Relaxed point defects in Ga2SbAs (I-42d)

Each is one defect in a periodic cell, named by the atoms that it adds and removes. Nearby atoms may have rearranged, and its site needn't be the most stable one. Unless it was free, the lattice is the bulk crystal's, which may come from another functional.

One interstitial As atom (As13Ga24Sb12, charge -3), loosely relaxed in r2SCAN+rVV10:
49
Lattice="2.9398 -8.8193 -5.8584 2.9398 8.8193 -5.8584 8.8193 -2.9398 5.8584" pbc="T T T"
Sb 5.931 -0.153 -11.477
Sb 5.702 -3.242 -8.986
As 8.817 -0.019 -8.753
Ga 7.18 -1.467 -7.514
Ga 4.315 -4.723 -7.261
Ga 4.582 1.049 -7.337
Sb 3.559 3.233 -6.615
As 5.979 -5.894 -5.892
Sb 8.738 -2.846 -5.912
Sb 8.828 2.916 -5.858
Sb 2.913 -3.005 -5.804
As 5.968 -0.169 -5.84
As 11.692 -0.031 -5.725
Ga 4.68 4.394 -4.616
Ga 4.681 -7.327 -4.409
Ga 12.923 -4.522 -4.392
Ga 7.288 -4.439 -4.394
Ga 4.527 -1.502 -4.357
Ga 7.226 1.419 -4.411
Ga 10.361 -1.488 -4.298
As 5.899 2.979 -3.063
Sb 8.889 -5.955 -2.972
Sb 2.914 0.078 -2.992
Sb 3.012 -5.959 -2.936
As 5.899 -2.976 -2.942
As 11.735 -3.003 -2.897
Sb 8.779 0.003 -2.864
As 11.659 2.953 -2.839
Ga 7.199 4.569 -1.736
Ga 4.484 1.675 -1.559
Ga 7.389 -7.514 -1.453
Ga 4.428 -4.275 -1.462
Ga 1.471 -1.58 -1.462
Ga 10.261 -4.328 -1.429
Ga 7.281 -1.607 -1.424
Ga 9.9 1.864 -1.369
Ga 10.189 -10.392 -1.095
As 8.426 3.344 -0.146
As 8.778 -2.97 -0.021
As 3.077 -2.804 -0.031
Sb 5.985 0.182 -0.017
As 10.218 0.752 0.807
Ga 4.351 -1.247 1.393
Ga 7.485 -4.401 1.482
Ga 7.827 1.449 1.511
Ga 10.096 -7.385 1.608
Ga 9.865 -1.481 1.603
Sb 5.905 -2.778 2.827
As 8.581 -0.275 3.319

One interstitial As atom (As13Ga24Sb12, charge +2, atomic moments summing to 0.6 μB), loosely relaxed in r2SCAN+rVV10:
49
Lattice="2.9398 -8.8193 -5.8584 2.9398 8.8193 -5.8584 8.8193 -2.9398 5.8584" pbc="T T T"
Sb 5.888 -0.02 -11.67
Sb 5.662 -2.878 -8.603
Ga 4.487 1.35 -7.394
Ga 7.398 -1.28 -7.341
Ga 4.3 -4.688 -7.246
Sb 8.794 -2.948 -5.884
As 5.852 -0.008 -5.902
As 11.768 -0.011 -5.858
As 5.872 -5.904 -5.841
As 2.886 5.483 -5.345
Ga 7.168 1.476 -4.453
Ga 4.907 4.31 -4.479
Ga 4.566 -7.366 -4.368
Ga 7.21 -4.416 -4.406
Ga 4.555 -1.478 -4.411
Ga 10.37 -1.413 -4.434
Ga 12.903 -4.258 -4.317
Sb 2.987 -5.838 -2.95
As 5.923 -2.918 -2.978
Sb 8.713 -0.024 -2.988
As 5.916 -8.82 -2.948
Sb 8.81 -5.874 -2.93
As 11.628 -2.803 -2.867
Sb 2.935 -0.035 -2.937
As 5.886 2.856 -2.865
As 11.785 2.914 -2.918
Sb 8.837 5.841 -2.918
Ga 10.15 1.608 -1.59
Ga 7.372 -7.514 -1.457
Ga 4.545 -4.288 -1.518
Ga 7.322 4.286 -1.472
Ga 10.262 -10.195 -1.428
Ga 10.256 -4.264 -1.447
Ga 1.501 -1.653 -1.43
Ga 7.333 -1.633 -1.441
Ga 4.342 1.569 -1.438
As 3.147 -2.914 -0.063
Sb 5.917 -5.906 0.003
Sb 11.743 -5.873 -0.003
As 8.797 -2.96 0.007
Sb 11.651 -0.105 -0.013
Sb 5.889 0.01 -0.011
As 8.753 2.958 0.016
Ga 10.141 -7.363 1.458
Ga 7.506 -4.436 1.486
Ga 4.351 -1.451 1.502
Ga 10.062 -1.534 1.549
Ga 7.466 1.47 1.483
As 8.748 -0.041 2.944

One interstitial As atom (As13Ga24Sb12, charge -2, atomic moments summing to 0.4 μB), loosely relaxed in r2SCAN+rVV10:
49
Lattice="2.9398 -8.8193 -5.8584 2.9398 8.8193 -5.8584 8.8193 -2.9398 5.8584" pbc="T T T"
Sb 5.864 -0.04 -11.624
Sb 5.816 -3.131 -8.878
As 8.802 -0.005 -8.767
Ga 7.252 -1.412 -7.416
Ga 4.513 1.107 -7.367
Ga 4.32 -4.67 -7.295
Sb 3.746 3.366 -6.519
As 5.924 -5.895 -5.891
Sb 8.748 -2.885 -5.865
As 5.916 -0.117 -5.851
As 11.647 0.022 -5.76
Sb 8.757 2.941 -5.847
Ga 4.8 4.501 -4.451
Ga 4.644 -7.369 -4.443
Ga 13.055 -4.465 -4.365
Ga 7.216 -4.434 -4.381
Ga 4.522 -1.506 -4.376
Ga 7.196 1.423 -4.398
Ga 10.377 -1.486 -4.322
Sb 3 -5.955 -3.001
Sb 8.831 -5.951 -2.981
Sb 2.895 0.023 -2.992
As 5.911 2.941 -2.968
As 5.845 -2.986 -2.941
As 11.722 -3.004 -2.919
Sb 8.748 -0.042 -2.897
As 11.652 2.924 -2.866
Ga 4.357 -4.263 -1.457
Ga 10.237 -4.337 -1.465
Ga 1.432 -1.596 -1.46
Ga 4.418 1.638 -1.538
Ga 7.23 4.427 -1.548
Ga 7.309 -7.471 -1.445
Ga 7.257 -1.641 -1.443
Ga 10.007 1.679 -1.397
Ga 10.119 -10.239 -1.235
As 8.643 3.197 -0.083
Sb 11.719 -5.924 0.019
As 8.725 -3.025 -0.046
As 3.084 -2.731 -0.009
Sb 5.977 0.152 -0.03
As 10.423 0.612 0.806
Ga 7.45 -4.428 1.498
Ga 9.901 -1.58 1.52
Ga 4.39 -1.256 1.452
Ga 7.723 1.477 1.487
Ga 10.097 -7.36 1.557
Sb 5.845 -2.869 2.889
As 8.626 -0.194 3.156

One interstitial Sb atom (As12Ga24Sb13, charge +1), loosely relaxed in r2SCAN+rVV10:
49
Lattice="2.9398 -8.8193 -5.8584 2.9398 8.8193 -5.8584 8.8193 -2.9398 5.8584" pbc="T T T"
Sb 5.884 -0.026 -11.668
Sb 5.348 -2.711 -8.338
Ga 7.354 -1.324 -7.349
Ga 4.425 1.375 -7.335
Ga 4.174 -4.706 -7.141
As 5.847 -5.902 -5.853
Sb 8.841 -2.951 -5.948
As 5.841 0.002 -5.911
As 11.754 -0.025 -5.861
Sb 3.156 5.308 -4.971
Ga 7.272 -4.425 -4.495
Ga 7.148 1.46 -4.476
Ga 5.43 4.461 -4.462
Ga 4.543 -7.363 -4.37
Ga 4.527 -1.482 -4.448
Ga 10.32 -1.391 -4.438
Ga 12.872 -4.209 -4.296
As 5.989 -2.916 -3.099
As 5.882 -8.858 -2.973
Sb 8.697 0.018 -3.014
Sb 8.795 -5.887 -2.947
Sb 2.951 -5.848 -2.943
As 11.579 -2.752 -2.883
Sb 2.903 -0.067 -2.938
As 11.717 2.908 -2.868
As 5.985 2.845 -2.845
Ga 4.665 -4.317 -1.671
Ga 7.363 -7.554 -1.485
Ga 10.223 -4.246 -1.469
Ga 7.314 -1.614 -1.492
Ga 4.306 1.61 -1.502
Ga 10.134 1.591 -1.532
Ga 7.413 4.258 -1.451
Ga 10.272 -10.198 -1.427
Ga 1.487 -1.713 -1.377
As 3.397 -2.852 -0.236
Sb 11.476 -0.188 -0.074
Sb 5.912 0.082 -0.056
Sb 5.904 -5.942 -0.041
As 8.721 -2.988 -0.014
Sb 11.612 -5.88 0.067
As 8.811 2.973 0.051
Ga 10.049 -7.365 1.523
Ga 7.476 -4.479 1.468
Ga 10.003 -1.601 1.541
Ga 4.414 -1.393 1.467
Ga 7.485 1.502 1.475
Sb 5.911 -2.971 2.919
As 8.735 -0.045 2.933

One interstitial Sb atom (As12Ga24Sb13, charge +3), relaxed in r2SCAN+rVV10:
49
Lattice="2.9398 -8.8193 -5.8584 2.9398 8.8193 -5.8584 8.8193 -2.9398 5.8584" pbc="T T T"
Sb 5.886 2.921 -8.797
Sb 5.841 -2.949 -8.656
Ga 7.418 -1.296 -7.317
Ga 4.466 1.303 -7.342
Ga 4.335 -4.635 -7.25
Sb 8.795 -2.992 -5.864
As 5.884 -0.039 -5.897
As 11.734 -0.002 -5.855
Sb 8.82 2.925 -5.852
Sb 2.937 -8.726 -5.839
As 5.886 -5.883 -5.839
As 5.891 5.841 -5.827
Ga 10.399 -1.481 -4.451
Ga 7.179 1.447 -4.452
Ga 7.185 -4.417 -4.355
Ga 4.601 -1.513 -4.423
Ga 4.613 -7.337 -4.341
Ga 12.931 -4.262 -4.217
Ga 4.653 4.245 -4.231
Sb 3.076 0.12 -3.053
Sb 8.673 -0.147 -3.04
As 5.91 -8.815 -2.919
Sb 8.815 -5.878 -2.925
As 5.855 -2.956 -2.909
Sb 8.798 5.848 -2.924
As 11.628 -2.833 -2.822
As 5.974 2.822 -2.825
Ga 10.146 1.432 -1.681
Ga 1.66 -1.453 -1.618
Ga 10.199 -10.14 -1.483
Ga 7.357 -7.487 -1.457
Ga 4.408 -4.311 -1.473
Ga 10.238 -4.287 -1.42
Ga 7.292 -1.671 -1.408
Ga 4.428 1.601 -1.375
Ga 7.374 4.272 -1.439
Sb 11.751 -5.871 0.006
As 8.789 -2.964 0.022
Sb 11.742 -0.095 0.007
Sb 5.873 -0.037 0.041
As 8.803 2.915 0.046
Sb 11.714 2.948 0.044
Ga 10.172 -7.4 1.437
Ga 7.462 -4.41 1.477
Ga 4.256 -1.478 1.51
Ga 10.056 -1.485 1.492
Ga 7.469 1.428 1.524
As 8.863 -5.882 2.886
As 8.786 -0.033 2.968

One interstitial Sb atom (As12Ga24Sb13, charge -1), loosely relaxed in r2SCAN+rVV10:
49
Lattice="2.9398 -8.8193 -5.8584 2.9398 8.8193 -5.8584 8.8193 -2.9398 5.8584" pbc="T T T"
Sb 5.85 -3.023 -8.992
Ga 7.386 -1.347 -7.778
Ga 4.056 1.435 -7.724
Ga 4.416 -4.499 -7.372
Sb 6.286 0.723 -6.768
As 5.855 -5.83 -5.904
Sb 8.646 -2.766 -5.934
Sb 3.017 2.923 -5.857
Sb 8.773 2.768 -5.735
Ga 10.355 -1.344 -4.579
As 6.493 -0.658 -4.63
Ga 4.562 -7.324 -4.453
Ga 13.039 -4.399 -4.453
Ga 4.664 4.357 -4.455
Ga 7.148 -4.345 -4.416
Ga 4.387 -1.554 -4.131
Ga 7.359 1.451 -3.854
As 6.042 -8.828 -3.19
As 11.536 -2.958 -3.202
Sb 2.873 -5.773 -3.121
Sb 8.767 -5.857 -2.998
Sb 2.844 0.089 -2.879
As 5.786 -3.117 -2.785
As 5.907 3.065 -2.819
Sb 9.148 -0.011 -2.69
Ga 10.21 -4.193 -1.555
Ga 7.384 -1.655 -1.573
Ga 10.313 -10.118 -1.545
Ga 7.309 -7.502 -1.54
Ga 4.396 1.688 -1.485
Ga 4.363 -4.466 -1.362
Ga 1.466 -1.598 -1.433
Ga 7.318 4.444 -1.378
Ga 10.483 1.73 -1.327
Sb 5.964 0.046 -0.168
As 8.852 -8.759 -0.122
Sb 11.794 -5.714 -0.131
As 8.807 2.995 -0.077
Sb 11.729 -11.739 -0.017
As 2.983 -2.942 -0.037
As 8.787 -2.946 -0.004
Ga 10.166 -7.2 1.275
Ga 4.441 -1.47 1.291
Ga 7.49 -4.465 1.432
Ga 10.109 -1.438 1.418
Ga 7.487 1.523 1.398
As 8.886 -5.845 2.896
Sb 5.916 -2.936 2.879
As 8.819 0.063 2.867

One interstitial Sb atom (As12Ga24Sb13, charge -3), relaxed in r2SCAN+rVV10:
49
Lattice="2.9398 -8.8193 -5.8584 2.9398 8.8193 -5.8584 8.8193 -2.9398 5.8584" pbc="T T T"
Sb 5.882 -2.901 -8.777
As 8.759 0.03 -8.78
Ga 4.394 -4.472 -7.283
Ga 7.315 -1.253 -7.286
Ga 4.395 1.385 -7.291
As 5.817 -5.863 -5.933
Sb 8.805 -2.946 -5.888
As 5.792 -0.001 -5.818
Sb 8.681 3.023 -5.821
As 5.759 5.836 -5.832
Ga 7.052 -4.371 -4.465
Ga 10.451 -1.451 -4.473
Ga 4.531 -7.288 -4.394
Ga 13.123 -4.363 -4.411
Ga 4.396 -1.477 -4.372
Ga 7.14 1.471 -4.351
Ga 4.496 4.362 -4.369
As 5.819 -2.903 -3.057
As 11.796 -2.873 -2.974
Sb 8.924 0.062 -2.997
Sb 2.893 -5.838 -2.948
As 5.862 2.933 -2.877
Sb 2.992 0.075 -2.794
Sb 8.624 -5.547 -2.745
Ga 10.407 1.735 -1.59
Ga 10.265 -10.027 -1.529
Ga 4.354 -4.156 -1.537
Ga 10.33 -4.114 -1.471
Ga 7.388 4.325 -1.528
Ga 7.222 -7.358 -1.441
Ga 1.46 -1.561 -1.438
Ga 4.593 1.567 -1.261
Sb 5.557 -1.045 -1.047
Ga 8.05 -0.889 -0.733
As 8.766 -8.743 -0.072
Sb 11.696 -5.821 -0.085
As 8.935 3.041 -0.109
Sb 11.732 -11.671 -0.041
Sb 11.688 0.005 0.022
As 9.002 -2.905 0.126
Ga 8.079 0.957 0.811
Sb 5.56 1.195 1.193
Ga 4.29 -1.364 1.315
Ga 10.133 -7.309 1.398
Ga 7.469 -4.33 1.414
Ga 10.209 -1.471 1.675
As 8.895 -5.765 2.828
Sb 5.873 -2.836 2.861
As 8.867 0.104 2.951

One interstitial Sb atom (As12Ga24Sb13, charge +2, atomic moments summing to 0.5 μB), loosely relaxed in r2SCAN+rVV10:
49
Lattice="2.9398 -8.8193 -5.8584 2.9398 8.8193 -5.8584 8.8193 -2.9398 5.8584" pbc="T T T"
Sb 5.793 -2.934 -8.632
Ga 4.448 1.335 -7.364
Ga 4.314 -4.651 -7.252
Ga 7.395 -1.274 -7.332
Sb 8.779 -2.945 -5.876
As 5.862 -0.007 -5.912
Sb 2.966 -8.77 -5.819
As 5.874 -5.897 -5.845
As 11.768 -0.013 -5.841
Sb 8.846 2.9 -5.843
Sb 2.909 5.798 -5.697
Ga 7.162 1.461 -4.455
Ga 7.203 -4.42 -4.393
Ga 4.589 -1.497 -4.439
Ga 10.39 -1.457 -4.438
Ga 4.609 -7.353 -4.33
Ga 12.89 -4.304 -4.266
Ga 4.727 4.292 -4.331
As 5.893 -2.944 -2.961
Sb 8.687 -0.097 -3.031
Sb 3.021 0.058 -3.028
As 5.939 -8.831 -2.928
Sb 2.986 -5.87 -2.914
Sb 8.798 -5.878 -2.914
As 5.921 2.841 -2.857
Sb 8.825 5.827 -2.886
As 11.627 -2.832 -2.847
Ga 10.081 1.52 -1.616
Ga 4.517 -4.292 -1.477
Ga 1.665 -1.546 -1.527
Ga 7.288 4.286 -1.454
Ga 10.241 -10.169 -1.45
Ga 7.374 -7.513 -1.438
Ga 10.237 -4.274 -1.427
Ga 7.308 -1.659 -1.436
Ga 4.388 1.589 -1.414
Sb 11.738 -5.874 0.006
As 3.116 -2.962 0.01
As 8.775 -2.968 0.02
Sb 11.695 -0.103 -0.009
Sb 5.876 -0.019 0.007
As 8.691 2.936 0.014
Ga 10.172 -7.39 1.472
Ga 7.48 -4.436 1.498
Ga 4.348 -1.48 1.515
Ga 10.049 -1.503 1.503
Ga 7.434 1.446 1.505
As 8.866 -5.891 2.928
As 8.763 -0.032 2.948

One interstitial Sb atom (As12Ga24Sb13, charge -2, atomic moments summing to 0.5 μB), loosely relaxed in r2SCAN+rVV10:
49
Lattice="2.9398 -8.8193 -5.8584 2.9398 8.8193 -5.8584 8.8193 -2.9398 5.8584" pbc="T T T"
Sb 5.881 -2.906 -8.777
As 8.766 -0.021 -8.825
Sb 5.781 2.922 -8.813
Ga 4.404 -4.472 -7.292
Ga 7.306 -1.258 -7.3
Ga 4.365 1.34 -7.28
As 5.803 -5.775 -5.851
Sb 8.793 -2.92 -5.86
As 5.799 -0.005 -5.806
Sb 8.664 3.003 -5.791
As 5.766 5.875 -5.816
Ga 10.481 -1.451 -4.478
Ga 4.535 -7.292 -4.382
Ga 13.139 -4.368 -4.421
Ga 7.024 -4.241 -4.382
Ga 4.294 -1.39 -4.408
Ga 4.517 4.386 -4.356
Ga 7.135 1.443 -4.302
As 5.551 -2.906 -3.023
As 11.781 -2.909 -2.985
Sb 8.982 0.071 -3.001
As 5.868 2.95 -2.87
Sb 8.49 -5.594 -2.74
Sb 2.993 0.123 -2.717
Ga 10.446 1.747 -1.599
Ga 10.275 -10.021 -1.544
Ga 4.228 -4.259 -1.477
Ga 10.315 -4.201 -1.544
Ga 7.374 4.34 -1.513
Ga 7.142 -7.438 -1.412
Ga 1.456 -1.552 -1.429
Sb 5.721 -1.006 -1.182
Ga 4.563 1.672 -1.222
Ga 8.185 -0.924 -0.735
As 8.773 -8.746 -0.085
Sb 11.684 -5.838 -0.107
As 8.958 3.049 -0.138
Sb 11.733 -11.656 -0.044
Sb 11.721 0.021 0.023
As 9.067 -2.962 0.13
Ga 8.133 0.952 0.789
Ga 4.406 -1.36 1.224
Sb 5.619 1.187 1.16
Ga 10.132 -7.316 1.39
Ga 7.483 -4.335 1.415
Ga 10.241 -1.465 1.673
As 8.922 -5.758 2.823
Sb 5.884 -2.832 2.852
As 8.879 0.103 2.945

One interstitial Ga atom (As12Ga25Sb12, charge +3), relaxed in r2SCAN+rVV10:
49
Lattice="2.9398 -8.8193 -5.8584 2.9398 8.8193 -5.8584 8.8193 -2.9398 5.8584" pbc="T T T"
Sb 5.992 -2.925 -8.715
Ga 4.495 1.243 -7.434
Ga 4.438 -4.588 -7.224
Ga 7.391 -1.159 -7.227
Sb 2.942 -2.935 -5.859
As 5.904 -5.919 -5.821
Sb 8.765 -2.916 -5.844
As 5.831 0.049 -5.801
As 11.72 0.016 -5.826
Ga 4.559 -7.358 -4.367
Ga 7.207 -4.44 -4.379
Ga 13.105 -4.331 -4.448
Ga 4.588 -1.526 -4.384
Ga 10.425 -1.478 -4.39
Ga 7.244 1.475 -4.383
Ga 4.647 4.403 -4.397
As 5.894 -8.806 -2.931
Sb 2.95 -5.856 -2.92
Sb 8.832 -5.884 -2.906
As 5.902 -2.972 -2.924
As 11.738 -2.964 -2.931
Sb 2.991 -0.049 -2.927
Sb 8.804 -0.043 -2.921
As 5.885 2.908 -2.926
Ga 10.257 1.666 -1.591
Ga 7.242 4.383 -1.561
Ga 7.345 -7.487 -1.456
Ga 4.425 -4.256 -1.451
Ga 10.298 -4.282 -1.456
Ga 7.348 -1.655 -1.466
Ga 1.488 -1.636 -1.484
Ga 4.41 1.601 -1.461
Ga 10.188 -10.169 -1.378
As 8.772 3.028 -0.104
Sb 5.877 -5.877 -0.003
As 8.806 -2.979 -0.022
As 2.953 -2.926 -0.019
Sb 0.06 0.016 -0.032
Sb 5.862 -0.044 -0.043
Sb 11.755 0.014 -0.007
Ga 7.511 -4.445 1.446
Ga 7.392 1.466 1.412
Ga 10.161 -7.365 1.452
Ga 10.154 -1.611 1.478
Ga 4.264 -1.487 1.477
Ga 10.171 1.529 1.489
As 8.861 -5.872 2.894
Sb 5.918 -2.934 2.894
As 8.83 -0.085 2.968

One interstitial Ga atom (As12Ga25Sb12, charge +2, atomic moments summing to 0.6 μB), relaxed in r2SCAN+rVV10:
49
Lattice="2.9398 -8.8193 -5.8584 2.9398 8.8193 -5.8584 8.8193 -2.9398 5.8584" pbc="T T T"
Sb 5.969 -2.897 -8.696
Ga 4.518 1.242 -7.417
Ga 4.411 -4.578 -7.232
Ga 7.444 -1.21 -7.226
Sb 2.985 2.899 -5.927
Sb 8.815 2.939 -5.86
As 5.904 -5.907 -5.841
Sb 2.932 -2.936 -5.843
Sb 8.815 -2.943 -5.833
As 5.876 0.009 -5.828
As 11.73 0.012 -5.831
Ga 4.568 -7.354 -4.382
Ga 7.197 -4.423 -4.381
Ga 13.1 -4.35 -4.403
Ga 4.572 -1.498 -4.383
Ga 10.431 -1.468 -4.376
Ga 7.217 1.48 -4.386
Ga 4.602 4.414 -4.404
As 5.904 -8.805 -2.935
Sb 2.965 -5.861 -2.942
Sb 8.813 -5.869 -2.906
As 5.888 -2.955 -2.93
As 11.752 -2.947 -2.925
Sb 2.971 -0.022 -2.928
Sb 8.795 -0.026 -2.932
As 5.872 2.928 -2.945
Ga 10.273 1.634 -1.563
Ga 7.271 4.351 -1.555
Ga 4.422 -4.26 -1.455
Ga 10.304 -4.275 -1.459
Ga 1.482 -1.628 -1.476
Ga 7.346 -1.643 -1.466
Ga 4.413 1.62 -1.473
Ga 10.206 -10.187 -1.378
Ga 7.347 -7.489 -1.449
As 8.771 2.997 -0.066
As 8.809 -2.972 -0.029
As 2.948 -2.934 -0.017
Sb 0.042 0 -0.012
Sb 5.854 -0.033 -0.046
Ga 7.506 -4.432 1.447
Ga 7.374 1.462 1.442
Ga 10.146 -7.361 1.469
Ga 10.149 -1.574 1.459
Ga 4.259 -1.477 1.466
Ga 10.21 1.489 1.467
As 8.845 -5.869 2.903
Sb 5.906 -2.933 2.892
As 8.79 -0.069 2.961

Sb in place of one Ga atom (As24Ga47Sb25, charge +2), relaxed in r2SCAN+rVV10:
96
Lattice="-8.8193 -8.8193 -5.8584 8.8193 -8.8193 -5.8584 5.8796 -5.8796 11.7168" pbc="T T T"
Sb 1.595 -16.162 -10.251
Sb -0.129 -14.606 -8.666
Ga 1.411 -19.007 -7.274
Ga -4.412 -13.096 -7.336
Ga 1.518 -13.039 -7.278
As 5.87 -11.768 -5.863
Sb -2.923 -8.818 -5.855
Sb 2.932 -8.822 -5.852
Sb 2.933 -14.7 -5.831
As -0.006 -11.749 -5.85
Ga 4.541 -19.087 -4.404
Ga 1.314 -16.17 -4.372
Ga -1.313 -13.235 -4.394
Ga 4.557 -13.227 -4.374
Ga -4.514 -10.337 -4.44
Ga 1.326 -10.287 -4.384
Ga -1.304 -7.35 -4.395
Ga 4.537 -7.352 -4.393
Ga 7.155 -10.332 -4.342
Sb 2.936 -17.639 -2.92
As -0.005 -14.699 -2.921
As 5.88 -14.702 -2.922
Sb -2.929 -11.768 -2.916
Sb 2.93 -11.767 -2.925
Sb 8.816 -11.779 -2.93
As 0.002 -8.818 -2.925
As 5.852 -8.824 -2.925
Sb -2.92 -5.879 -2.928
Sb 2.931 -5.882 -2.93
As -5.795 -8.928 -2.834
Ga 4.353 -21.832 -1.517
Ga -1.477 -16.021 -1.468
Ga 4.395 -16.008 -1.468
Ga 1.463 -13.38 -1.464
Ga 7.337 -13.381 -1.455
Ga 4.393 -10.16 -1.456
Ga -1.461 -10.137 -1.466
Ga 1.471 -7.501 -1.464
Ga -1.459 -4.261 -1.452
Ga 7.296 -7.563 -1.414
Ga -4.372 -7.445 -1.42
Sb 5.878 -17.615 0.001
As 2.936 -14.691 0.001
As 8.817 -14.696 0
Sb 0.004 -11.756 0.001
Sb 5.878 -11.759 0.005
As -2.928 -8.82 0.004
As 2.936 -8.823 -0.001
As 8.811 -8.824 0.03
Sb 0.001 -5.888 0.001
Sb 5.872 -5.874 0.014
As 2.937 -2.96 -0.003
Ga 4.216 -19.06 1.408
Ga 1.621 -16.172 1.446
Ga -1.623 -13.223 1.44
Ga 7.49 -16.148 1.467
Ga 4.264 -13.23 1.459
Ga 10.124 -13.221 1.462
Ga 1.618 -10.291 1.461
Ga 7.484 -10.305 1.484
Ga 4.252 -7.363 1.467
Ga -1.619 -7.34 1.468
Ga 1.614 -4.426 1.464
As 2.932 -17.631 2.938
As 8.816 -17.616 2.933
Sb -0.005 -14.697 2.904
Sb 5.876 -14.691 2.932
Sb 11.75 -14.704 2.918
As -2.946 -11.752 2.903
As 2.951 -11.752 2.923
As 8.817 -11.763 2.941
Sb 0.014 -8.809 2.924
Sb 5.877 -8.818 2.931
As 2.94 -5.881 2.928
Ga 1.513 -13.127 4.346
Ga -1.524 -10.385 4.344
Ga 4.419 -16.314 4.383
Ga 10.287 -16.302 4.406
Ga 7.348 -13.085 4.398
Ga 4.416 -10.439 4.392
Ga 10.268 -10.422 4.391
Ga 1.469 -7.19 4.397
Ga 4.407 -4.566 4.387
As 0.084 -11.649 5.765
Sb 2.95 -8.811 5.85
As 5.879 -11.76 5.855
As 11.73 -11.756 5.86
Sb 8.809 -8.813 5.861
As 5.875 -5.881 5.855
Sb 2.949 -2.951 5.866
Ga 7.203 -10.295 7.311
Ga 4.563 -7.345 7.323
Ga 1.368 -10.24 7.371
As 5.876 -8.829 8.781
Ga 7.4 -7.538 10.204
Sb 5.756 -5.967 11.597

Ga in place of one Sb atom (As24Ga49Sb23, charge -2), relaxed in r2SCAN+rVV10:
96
Lattice="-8.8193 -8.8193 -5.8584 8.8193 -8.8193 -5.8584 5.8796 -5.8796 11.7168" pbc="T T T"
Ga 1.514 -16.313 -10.391
Sb 0.029 -14.727 -8.83
Ga 1.474 -18.971 -7.349
Ga -4.424 -13.067 -7.31
Ga 1.449 -13.099 -7.346
Sb 2.94 -20.572 -5.853
Sb -2.934 -14.699 -5.87
Sb 2.938 -14.697 -5.861
As 0.003 -11.756 -5.859
As -5.899 -11.737 -5.877
Ga -8.815 -8.815 -5.856
Sb -2.955 -8.816 -5.857
Sb 2.961 -8.82 -5.855
As 5.899 -11.739 -5.841
Ga 7.311 -10.142 -4.537
Ga 4.58 -19.112 -4.392
Ga 1.324 -16.176 -4.402
Ga -1.327 -13.228 -4.396
Ga 4.568 -13.219 -4.415
Ga -4.582 -10.292 -4.387
Ga 1.33 -10.28 -4.4
Ga -1.335 -7.35 -4.396
Ga 4.582 -7.342 -4.38
Sb 8.792 -11.727 -2.968
Sb 2.943 -17.643 -2.928
As 0.002 -14.7 -2.929
As 5.884 -14.689 -2.93
Sb -2.941 -11.755 -2.927
Sb 2.947 -11.755 -2.931
As -5.891 -8.798 -2.937
As 0.004 -8.813 -2.928
As 5.895 -8.844 -2.939
Sb -2.946 -5.874 -2.928
Sb 2.942 -5.874 -2.934
Ga -1.473 -16.017 -1.455
Ga 4.421 -16.024 -1.467
Ga 1.474 -13.37 -1.468
Ga 7.376 -13.357 -1.484
Ga -1.465 -10.141 -1.461
Ga 4.415 -10.119 -1.467
Ga -4.416 -7.508 -1.475
Ga 1.468 -7.478 -1.462
Ga 7.351 -7.49 -1.497
Ga -1.477 -4.235 -1.479
Ga 4.557 -22.008 -1.324
Sb 5.876 -17.653 0.004
Sb 0 -17.636 0.009
As -2.933 -14.695 0.018
As 2.943 -14.702 -0.001
As 8.82 -14.695 0.001
Sb 0.001 -11.763 0.01
Sb 5.883 -11.757 -0.004
As -2.931 -8.807 0
As 2.932 -8.812 0.007
As 8.819 -8.82 -0.014
Sb 0.002 -5.857 0.002
Ga 4.252 -19.131 1.473
Ga 7.5 -16.18 1.457
Ga 1.599 -16.145 1.486
Ga 10.167 -13.251 1.48
Ga -1.608 -13.226 1.499
Ga 4.267 -13.225 1.461
Ga 1.611 -10.284 1.472
Ga 7.504 -10.288 1.461
Ga -1.605 -7.338 1.461
Ga 4.267 -7.34 1.46
Ga 1.627 -4.381 1.473
As 2.934 -17.638 2.929
As 8.822 -17.643 2.933
Sb 5.88 -14.707 2.929
As -2.961 -11.77 2.943
As 2.939 -11.761 2.931
As 8.831 -11.759 2.93
Sb -0.004 -8.815 2.941
Sb 5.884 -8.817 2.928
As 2.947 -5.871 2.934
Sb -0.03 -14.731 2.972
Sb 11.793 -14.671 2.97
Ga 4.396 -16.314 4.399
Ga 10.316 -16.324 4.382
Ga 1.439 -13.072 4.387
Ga 7.36 -13.09 4.393
Ga -1.469 -10.46 4.388
Ga 4.409 -10.433 4.393
Ga 10.302 -10.442 4.413
Ga 1.479 -7.2 4.399
Ga 4.418 -4.554 4.408
As 11.778 -11.777 5.841
As -0.019 -11.774 5.878
As 5.881 -11.768 5.851
Sb 2.952 -8.812 5.87
Ga 1.312 -10.294 7.304
Ga 7.185 -10.284 7.327
Ga 4.56 -7.348 7.352
As 5.907 -8.807 8.801
Ga 7.202 -7.386 10.392
